Relaxed structures from a DFT study of a stack of HfO2 on GaN(0001)

They can include metastable forms and reference structures, such as a clean host or a free molecule. Learned potentials proposed many of the starting structures, and made any amorphous part.

A periodic cell (Ga75H4Hf36N75O73), relaxed in r2SCAN:
263
Lattice="11.4785 0 0 -0.4415 11.47 0 0.3635 -0.1144 23.3649" pbc="T T T"
N 6.72 0.417 0.077
N 8.95 2.6 0.074
N 5.779 3.373 0.076
N 2.567 3.973 0.107
N 10.98 4.724 0.14
N 4.895 6.376 0.108
N 1.836 7.023 0.127
N 10.251 7.871 0.093
N 0.998 10.25 0.105
N 0.571 1.586 0.175
N 7.001 8.633 0.2
N 4.166 9.343 0.207
N 8.012 5.635 0.265
N 9.33 10.924 0.321
N 3.671 0.974 0.365
Ga 4.372 4.565 0.716
Ga 0.557 8.427 0.697
Ga 8.817 9.075 0.718
Ga 8.484 0.844 0.778
Ga 10.734 2.91 0.811
Ga 7.548 3.785 0.776
Ga 1.263 5.262 0.793
Ga 9.838 6.107 0.821
Ga 5.841 10.075 0.838
Ga 2.8 10.591 0.762
Ga 5.395 1.623 0.869
Ga 2.247 2.198 0.891
Ga 6.631 6.857 0.938
Ga 3.556 7.602 0.879
Ga -0.336 11.383 0.981
N 8.47 0.76 2.747
N 7.577 3.813 2.75
N 4.444 4.571 2.716
N 0.514 8.39 2.702
N 8.883 9.133 2.72
N 5.381 1.538 2.801
N 2.269 2.255 2.828
N 10.679 3.001 2.783
N 1.358 5.316 2.757
N 9.778 6.1 2.776
N 6.666 6.853 2.843
N 3.578 7.617 2.809
N 5.827 9.973 2.794
N 2.73 10.664 2.756
N -0.374 11.412 2.879
Ga 6.714 0.27 3.426
Ga 3.61 0.976 3.404
Ga 8.903 2.533 3.406
Ga 5.798 3.333 3.392
Ga 2.697 4.057 3.4
Ga 11.085 4.799 3.408
Ga 8.021 5.586 3.425
Ga 4.888 6.332 3.424
Ga 1.798 7.103 3.396
Ga 10.226 7.893 3.379
Ga 7.132 8.663 3.408
Ga 4.058 9.415 3.401
Ga 0.983 10.136 3.423
Ga 9.309 10.91 3.408
Ga 0.505 1.746 3.46
N 5.806 3.308 5.348
N 6.704 0.236 5.37
N 3.603 0.987 5.357
N 0.498 1.758 5.401
N 8.901 2.525 5.372
N 2.706 4.062 5.361
N 11.092 4.815 5.374
N 8.013 5.591 5.379
N 4.911 6.352 5.372
N 1.813 7.109 5.362
N 10.217 7.883 5.353
N 7.132 8.646 5.367
N 4.048 9.402 5.361
N 0.954 10.156 5.379
N 9.325 10.924 5.365
Ga 8.464 0.736 6.014
Ga 5.373 1.509 5.969
Ga 2.277 2.266 5.982
Ga 10.66 3.039 6.033
Ga 7.576 3.802 5.995
Ga 4.475 4.57 5.99
Ga 1.377 5.329 6.008
Ga 9.781 6.103 6.01
Ga 6.679 6.868 6.007
Ga 3.582 7.625 5.998
Ga 0.494 8.378 6.018
Ga 8.892 9.147 6.022
Ga 5.809 9.918 6
Ga 2.723 10.672 5.996
Ga 11.094 11.433 5.997
N 5.383 1.492 7.91
N 2.278 2.267 7.928
N 7.585 3.796 7.948
N 4.487 4.57 7.934
N 2.716 10.674 7.945
N 11.534 -0.019 7.952
N 8.466 0.721 7.969
N 10.67 3.045 8.008
N 1.379 5.331 7.978
N 9.775 6.101 7.976
N 6.675 6.873 7.97
N 3.577 7.624 7.963
N 0.484 8.38 7.979
N 8.891 9.154 7.983
N 5.802 9.909 7.951
Ga 3.618 0.999 8.538
Ga 5.805 3.272 8.534
Ga 2.727 4.046 8.549
Ga 6.69 0.214 8.587
Ga 0.531 1.748 8.598
Ga 8.891 2.502 8.586
Ga 11.093 4.845 8.642
Ga 8 5.593 8.586
Ga 4.904 6.353 8.597
Ga 1.817 7.118 8.611
Ga 10.193 7.879 8.65
Ga 7.125 8.661 8.638
Ga 4.043 9.407 8.596
Ga 0.939 10.18 8.567
Ga 9.352 10.926 8.644
N 6.697 0.201 10.535
N 3.641 1.006 10.463
N 5.811 3.253 10.46
N 2.762 4.035 10.487
N 7.975 5.585 10.537
N 0.932 10.195 10.503
N 0.562 1.762 10.574
N 8.89 2.48 10.558
N 4.877 6.354 10.565
N 1.794 7.115 10.597
N 10.181 7.878 10.611
N 7.113 8.678 10.593
N 4.027 9.414 10.553
N 9.374 10.931 10.61
N 11.101 4.855 10.656
Ga 2.368 2.265 11.132
Ga 10.67 3.026 11.079
Ga 7.545 3.781 11.055
Ga 4.525 4.527 11.125
Ga 1.466 5.276 11.142
Ga 6.666 6.893 11.148
Ga 0.463 8.447 11.126
Ga 2.704 10.716 11.085
Ga 8.438 0.667 11.175
Ga 5.393 1.492 11.163
Ga 3.563 7.655 11.195
Ga 11.576 -0.023 11.261
Ga 9.697 6.117 11.305
Ga 5.767 9.94 11.275
Ga 8.874 9.157 11.355
O 10.592 2.802 12.932
O 7.509 3.67 12.922
O 4.811 4.224 12.949
H 8.852 9.246 12.905
O 2.499 11.029 12.867
O 5.365 1.284 12.966
O 2.505 2.389 13.026
O 2.067 5.264 12.951
O 6.408 6.898 12.99
O 0.621 8.629 13.001
O 0.327 0.082 13.132
O 8.302 0.607 13.1
O 9.237 6.231 13.079
O 3.386 7.869 13.081
O 5.63 9.928 13.134
Hf 8.81 2.468 13.908
Hf 1.533 7.046 13.891
Hf 0.695 1.934 13.989
Hf 6.454 5.102 14.091
Hf 3.917 0.829 14.168
Hf 5.136 8.038 14.185
Hf 3.356 4.347 14.344
Hf 1.228 10.198 14.341
O 4.708 6.033 14.618
Hf 6.878 11.084 14.636
O 11.437 5.982 14.681
Hf 9.429 6.187 15.017
O 6.816 9.005 14.975
O 8.944 4.106 15.059
O 1.876 0.809 15.159
O 1.485 3.414 15.203
O 3.082 10.448 15.169
O 10.459 1.843 15.37
O 2.418 5.917 15.428
O 5.563 0.393 15.548
O 7.748 1.705 15.522
O 3.979 2.537 15.457
O 1.454 8.279 15.48
O 7.433 6.328 15.58
O 6.035 4.097 15.779
O 11.327 10.163 15.803
O 8.547 10.725 15.869
O 4.296 8.38 16.116
O 9.695 7.943 16.231
Hf 0.697 4.95 16.329
Hf 10.711 0.181 16.676
Hf 6.007 2.226 16.702
Hf 7.833 8.841 16.655
Hf 9.367 3.14 16.911
O 9.985 5.261 16.858
Hf 4.192 10.392 16.857
Hf 2.519 2.216 17.044
Hf 2.985 7.131 17.002
O 6.239 10.175 17.127
Hf -0.002 8.593 17.184
O 4.655 5.859 17.308
O 2.427 4.352 17.367
Hf 6.681 5.463 17.423
O 0.721 6.597 17.517
O 0.845 1.201 17.553
O 7.538 3.451 17.592
O 11.388 3.6 17.609
O 3.552 0.518 17.706
O 6.895 7.509 17.91
O 2.062 8.91 17.86
O 9.799 1.434 18.045
O 4.429 2.834 18.102
O 10.644 10.208 18.199
O 6.12 0.925 18.35
O 8.206 9.582 18.662
Hf 3.828 4.736 18.801
O 8.422 5.804 18.812
O 4.432 9.836 18.846
Hf 10.398 5.628 18.86
O 3.075 6.728 19.067
O 10.425 7.66 19.118
Hf 11.53 2.262 19.195
Hf 6.386 10.574 19.158
O 2.138 2.713 19.322
O 5.869 4.856 19.252
Hf 4.322 1.154 19.622
O 10.066 3.722 19.631
Hf 7.923 7.594 19.711
Hf 2.857 8.936 19.713
Hf 9.649 10.487 19.952
O 11.401 0.574 20.323
O 8.361 0.175 20.43
O 6.446 8.927 20.437
O 2.349 10.73 20.352
O 5.709 0.062 20.74
O 5.54 2.513 20.694
O 1.36 5.123 20.714
O 1.349 7.901 20.836
O 3.9 4.708 20.957
O 9.04 8.755 21.004
O 10.062 5.904 21.068
O 4.002 7.927 21.122
Hf 6.153 4.417 21.164
O 6.899 6.465 21.173
O 11.172 9.87 21.241
O 2.957 1.493 21.337
O 11.672 2.864 21.288
O 7.928 3.423 21.267
Hf 10.841 7.839 21.298
Hf 2.139 3.35 21.433
Hf 2.633 6.444 21.414
Hf 7.088 1.341 21.494
Hf 1.445 -0.051 21.619
Hf 9.985 3.929 21.666
Hf 5.785 8.027 22.054
H 8.273 5.759 22.638
H 3.988 0.963 22.712
H 9.796 10.812 22.674

A periodic cell (Ga75H4Hf36N75O73), relaxed in HSE06:
263
Lattice="11.4785 0 0 -0.4415 11.47 0 0.3635 -0.1144 23.3649" pbc="T T T"
N 6.721 0.422 0.087
N 8.952 2.602 0.09
N 5.778 3.378 0.085
N 2.569 3.976 0.117
N 4.892 6.387 0.124
N 1.837 7.024 0.148
N 10.251 7.871 0.1
N 0.995 10.252 0.118
N 0.572 1.589 0.194
N 10.978 4.722 0.157
N 6.999 8.635 0.21
N 4.166 9.345 0.22
N 8.009 5.637 0.275
N 9.331 10.926 0.334
N 3.668 0.979 0.369
Ga 4.373 4.571 0.723
Ga 0.555 8.428 0.706
Ga 8.819 9.077 0.727
Ga 8.486 0.845 0.79
Ga 10.735 2.91 0.826
Ga 7.548 3.788 0.782
Ga 1.262 5.26 0.804
Ga 9.835 6.108 0.829
Ga 5.84 10.077 0.846
Ga 2.798 10.596 0.769
Ga 5.392 1.627 0.873
Ga 2.247 2.201 0.902
Ga 6.632 6.86 0.948
Ga 3.555 7.609 0.896
Ga -0.335 11.386 0.992
N 4.444 4.575 2.722
N 0.514 8.392 2.71
N 8.883 9.135 2.727
N 8.469 0.762 2.756
N 5.38 1.541 2.805
N 2.27 2.258 2.837
N 10.678 3.002 2.795
N 7.576 3.815 2.756
N 1.357 5.317 2.767
N 9.778 6.101 2.783
N 3.578 7.621 2.822
N 5.827 9.976 2.8
N 2.73 10.667 2.762
N 6.665 6.856 2.851
N -0.373 11.414 2.888
Ga 6.713 0.273 3.429
Ga 3.611 0.978 3.408
Ga 8.902 2.535 3.411
Ga 5.797 3.335 3.395
Ga 2.697 4.06 3.405
Ga 11.085 4.801 3.413
Ga 8.021 5.588 3.43
Ga 4.888 6.334 3.43
Ga 1.797 7.104 3.401
Ga 10.225 7.894 3.384
Ga 7.131 8.665 3.412
Ga 4.058 9.418 3.406
Ga 0.983 10.138 3.427
Ga 9.31 10.912 3.413
Ga 0.505 1.747 3.465
N 6.703 0.239 5.372
N 3.604 0.989 5.36
N 0.499 1.761 5.405
N 8.9 2.527 5.376
N 5.806 3.31 5.351
N 2.707 4.064 5.365
N 11.092 4.817 5.378
N 8.013 5.593 5.381
N 4.911 6.353 5.376
N 1.813 7.111 5.365
N 10.217 7.885 5.355
N 7.132 8.648 5.369
N 4.048 9.404 5.364
N 0.955 10.158 5.381
N 9.325 10.926 5.368
Ga 8.464 0.738 6.013
Ga 5.373 1.512 5.969
Ga 2.278 2.268 5.981
Ga 10.66 3.042 6.032
Ga 7.575 3.805 5.995
Ga 4.476 4.572 5.991
Ga 1.377 5.331 6.008
Ga 9.78 6.105 6.01
Ga 6.679 6.87 6.006
Ga 3.582 7.628 5.998
Ga 0.495 8.381 6.017
Ga 8.892 9.149 6.021
Ga 5.81 9.92 6
Ga 2.724 10.674 5.996
Ga 11.095 11.435 5.996
N 11.536 -0.017 7.949
N 5.384 1.495 7.91
N 2.28 2.269 7.927
N 7.584 3.799 7.948
N 4.488 4.571 7.935
N 5.803 9.911 7.95
N 2.717 10.677 7.944
N 8.466 0.724 7.967
N 10.669 3.047 8.006
N 1.379 5.333 7.975
N 9.775 6.103 7.974
N 6.675 6.874 7.968
N 3.579 7.626 7.961
N 0.486 8.383 7.975
N 8.891 9.155 7.979
Ga 3.619 1.001 8.535
Ga 5.806 3.274 8.533
Ga 2.727 4.048 8.543
Ga 6.69 0.216 8.582
Ga 0.532 1.75 8.591
Ga 8.891 2.505 8.581
Ga 11.093 4.847 8.636
Ga 8.001 5.595 8.582
Ga 4.905 6.355 8.592
Ga 1.818 7.121 8.604
Ga 10.195 7.882 8.642
Ga 7.125 8.661 8.631
Ga 4.043 9.409 8.593
Ga 0.941 10.183 8.561
Ga 9.353 10.928 8.635
N 6.697 0.201 10.528
N 3.641 1.009 10.46
N 5.813 3.254 10.459
N 2.76 4.037 10.48
N 7.977 5.587 10.533
N 4.028 9.416 10.549
N 0.935 10.198 10.496
N 0.564 1.764 10.565
N 8.889 2.483 10.553
N 11.101 4.856 10.647
N 4.877 6.355 10.559
N 1.796 7.117 10.588
N 10.187 7.881 10.6
N 7.113 8.676 10.585
N 9.377 10.936 10.599
Ga 2.367 2.268 11.123
Ga 10.671 3.027 11.067
Ga 7.546 3.785 11.05
Ga 4.523 4.528 11.114
Ga 1.464 5.28 11.129
Ga 6.665 6.893 11.143
Ga 0.467 8.45 11.117
Ga 2.705 10.719 11.081
Ga 11.578 -0.02 11.249
Ga 8.44 0.668 11.161
Ga 5.394 1.49 11.159
Ga 3.563 7.656 11.187
Ga 9.701 6.122 11.293
Ga 8.877 9.159 11.335
Ga 5.77 9.939 11.264
O 10.593 2.787 12.916
O 7.511 3.68 12.92
O 4.792 4.223 12.941
O 2.051 5.271 12.943
H 8.853 9.251 12.89
O 2.501 11.029 12.864
O 5.363 1.271 12.961
O 2.496 2.395 13.018
O 6.404 6.89 12.985
O 0.633 8.629 12.989
O 0.332 0.084 13.12
O 8.305 0.609 13.084
O 9.267 6.243 13.068
O 3.391 7.864 13.073
O 5.645 9.919 13.125
Hf 8.811 2.468 13.894
Hf 1.535 7.05 13.89
Hf 0.692 1.933 13.981
Hf 6.426 5.095 14.085
Hf 3.915 0.826 14.167
Hf 5.139 8.036 14.18
Hf 3.334 4.343 14.331
Hf 1.225 10.205 14.332
O 4.699 6.032 14.611
Hf 6.875 11.086 14.612
O 11.441 5.993 14.69
O 8.99 4.095 15.045
Hf 9.43 6.189 15.004
O 6.809 9.011 14.984
O 1.873 0.81 15.146
O 1.477 3.416 15.197
O 3.077 10.46 15.169
O 10.458 1.836 15.358
O 2.414 5.915 15.422
O 5.566 0.383 15.546
O 7.738 1.707 15.494
O 3.97 2.531 15.45
O 1.446 8.289 15.472
O 7.432 6.287 15.556
O 6.021 4.088 15.777
O 11.324 10.168 15.796
O 8.536 10.74 15.869
O 4.284 8.381 16.106
O 9.686 7.946 16.223
Hf 0.697 4.955 16.328
Hf 10.717 0.185 16.675
Hf 6.017 2.222 16.695
Hf 7.838 8.874 16.661
Hf 9.378 3.145 16.892
O 9.978 5.271 16.856
Hf 4.188 10.386 16.858
Hf 2.529 2.217 17.041
Hf 2.983 7.124 17.003
O 6.227 10.161 17.149
Hf -0.002 8.588 17.165
O 4.656 5.863 17.316
O 2.433 4.348 17.357
Hf 6.681 5.459 17.411
O 0.844 1.219 17.546
O 0.736 6.603 17.498
O 7.546 3.449 17.569
O 11.373 3.622 17.622
O 3.55 0.519 17.71
O 6.922 7.498 17.888
O 2.065 8.897 17.86
O 9.807 1.446 18.031
O 4.426 2.825 18.101
O 10.63 10.201 18.184
O 6.118 0.92 18.349
O 8.197 9.577 18.673
Hf 3.83 4.731 18.8
O 8.409 5.792 18.828
Hf 10.375 5.618 18.862
O 4.416 9.85 18.854
O 3.069 6.716 19.071
O 10.443 7.644 19.119
Hf 11.53 2.265 19.196
O 5.869 4.841 19.242
Hf 6.377 10.566 19.17
O 2.129 2.743 19.33
Hf 4.342 1.149 19.614
O 10.076 3.721 19.653
Hf 7.904 7.589 19.712
Hf 2.853 8.916 19.718
Hf 9.649 10.476 19.95
O 11.408 0.561 20.306
O 8.364 0.165 20.433
O 6.435 8.91 20.435
O 2.335 10.694 20.372
O 5.721 0.062 20.74
O 5.555 2.503 20.695
O 1.365 5.116 20.782
O 1.355 7.887 20.855
O 3.91 4.702 20.954
O 9.041 8.736 20.989
O 10.068 5.897 21.073
O 4.002 7.92 21.132
Hf 6.162 4.406 21.151
O 6.886 6.458 21.181
O 11.157 9.865 21.25
O 2.957 1.474 21.324
O 11.676 2.844 21.296
O 7.936 3.41 21.281
Hf 10.842 7.828 21.297
Hf 2.141 3.339 21.438
Hf 2.642 6.436 21.442
Hf 7.1 1.338 21.499
Hf 1.442 -0.06 21.617
Hf 10.001 3.924 21.682
Hf 5.78 8.022 22.069
H 3.976 0.969 22.717
H 8.27 5.758 22.651
H 9.802 10.809 22.691
